Relaxed structures from a DFT study of an interstitial O2 molecule in amorphous In-Ga-Zn oxide (In:Ga:Zn = 3:1:1)

They can include metastable forms and reference structures, such as a clean host or a free molecule. Learned potentials proposed many of the starting structures, and made any amorphous part.

A periodic cell (Ga14In42O100Zn14, charge -2), relaxed in HSE06:
170
Lattice="13.011 0 0 0 13.011 0 0 0 13.011" pbc="T T T"
Zn 1.135 8.103 0.128
O 5.109 9.79 0.157
In 6.193 0.863 0.49
O 2.611 4.404 0.482
O 12.641 9.326 0.466
In 1.29 2.633 0.711
In 11.243 3.612 0.811
Ga 3.603 10.816 0.841
In 8.838 11.327 0.795
In 4.418 3.506 0.922
Zn 6.566 8.685 0.912
O 12.762 0.204 0.962
O 12.988 5.23 1.043
O 6.163 5.108 1.119
In 0.193 11.256 1.22
Zn 10.859 8.875 1.317
In 7.627 3.553 1.357
O 9.467 4.683 1.52
O 2.203 11.879 1.478
O 10.14 1.819 1.61
O 10.725 10.919 1.603
O 4.881 12.351 1.61
O 7.731 12.861 1.734
O 5.878 2.403 1.844
O 8.002 9.624 1.756
O 1.533 7.572 1.952
In 1.877 5.595 2.113
O 2.689 2.167 2.197
O 12.824 2.686 2.229
Zn 11.733 0.963 2.354
O 5.825 7.743 2.533
O 3.413 9.75 2.514
In 3.202 0.197 2.73
Ga 5.589 5.93 2.709
O 3.9 5.127 2.76
Zn 8.916 1.24 2.979
O 10.44 8.675 3.232
O 0.097 10.467 3.158
O 7.996 3.152 3.324
In 6.324 12.254 3.271
Ga 4.824 9.048 3.379
In 1.668 9.03 3.482
In 8.202 8.864 3.721
In 10.928 10.738 3.691
In 1.233 2.586 3.829
O 6.086 10.289 3.913
In 9.653 4.33 3.953
O 1.564 4.661 3.979
O 11.473 5.316 3.952
O 11.737 12.837 3.967
O 8.713 6.583 4.072
O 4.712 0.269 4.193
Zn 10.64 7.061 4.202
O 1.69 0.443 4.327
O 8.937 10.788 4.299
O 7.806 0.328 4.423
O 5.837 5.414 4.46
O 9.974 2.244 4.57
In 3.894 4.542 4.835
O 1.413 7.442 4.888
In 0.48 11.818 4.896
O 4.245 8.619 5.069
In 7.675 2.278 5.23
O 3.097 2.618 5.242
In 0.164 5.725 5.165
O 1.526 10.102 5.378
In 11.322 1.117 5.633
Ga 4.452 1.322 5.641
O 0.025 2.467 5.593
O 7.272 8.382 5.643
In 7.406 6.164 5.707
O 11.76 10.625 5.724
Ga 8.375 11.857 5.679
O 8.444 4.24 5.801
O 11.801 7.322 5.838
O 5.739 2.547 6.067
In 5.638 9.853 6.093
In 0.02 8.961 6.325
O 6.629 11.755 6.292
In 2.957 7.629 6.385
In 1.657 1.295 6.485
O 9.878 12.733 6.456
O 3.424 5.541 6.568
O 0.088 12.936 6.798
O 3.512 0.441 6.997
O 10.87 4.724 6.989
O 0.617 5.198 7.135
O 8.966 10.505 7.149
O 8.1 2.065 7.317
Ga 9.417 3.622 7.324
O 8.915 6.769 7.34
Ga 10.717 10.989 7.264
O 10.806 2.174 7.498
O 6.397 5.472 7.494
In 12.474 3.515 7.578
In 10.993 6.64 7.63
In 8.253 8.696 7.65
O 4.078 10.482 7.611
O 1.366 8.134 7.651
O 4.516 7.743 7.808
In 6.414 3.385 7.939
O 11.377 9.202 7.868
O 1.414 2.649 8.058
O 6.467 9.588 8.119
In 2.363 4.597 8.209
Zn 6.717 11.53 8.21
In 9.47 0.759 8.334
Ga 3.643 12.139 8.335
Ga 4.843 6.044 8.542
O 4.459 4.05 8.797
Zn 12.984 12.594 8.765
O 8.48 4.114 8.868
Ga 4.702 9.223 8.905
O 10.979 12.017 8.85
O 1.969 12.075 9.204
In 7.906 6.028 9.291
O 8.068 12.467 9.258
O 3.014 6.226 9.433
O 5.239 12.257 9.36
O 11.848 6.955 9.518
O 12.082 3.843 9.61
In 1.554 7.788 9.648
Ga 11.624 8.806 9.614
O 8.737 7.912 9.654
O 6.372 2.471 9.898
O 5.991 6.438 9.942
Zn 6.561 0.583 10.069
O 3.419 1.673 10.098
In 1.41 2.198 10.127
O 3.072 9.155 10.102
O 12.741 0.935 10.158
O 9.45 1.673 10.263
O 0.247 9.384 10.291
Zn 11.203 2.404 10.426
O 1.587 4.238 10.399
Ga 4.657 2.965 10.507
O 5.472 9.276 10.624
In 9.475 11.671 10.568
Zn 8.173 3.154 10.81
O 10.523 9.793 10.759
In 1.958 10.83 10.922
In 12.541 5.314 10.999
O 7.944 5.07 11.437
O 1.063 6.804 11.543
In 5.778 11.083 11.506
In 2.823 5.485 11.553
In 8.705 8.646 11.553
O 4.658 4.37 11.708
Zn 3.385 0.599 11.781
Ga 4.046 8.741 11.82
Zn 12.097 10.129 11.836
O 6.664 12.844 11.825
O 8.025 10.545 11.863
O 0.247 11.684 11.894
O 3.672 11.738 11.943
In 6.026 5.986 11.982
Ga 12.754 0.502 12.12
O 1.494 1.382 12.136
O 10.814 4.858 12.085
O 11.557 2.008 12.322
O 4.133 6.992 12.308
O 9.997 12.444 12.356
O 4.601 1.897 12.497
Zn 9.64 1.29 12.696
O 7.953 2.33 12.715
O 7.394 7.415 12.697
O 2.488 9.519 12.666
O 0.168 4.293 12.936
In 9.265 5.969 12.859
O 10.118 7.842 12.876
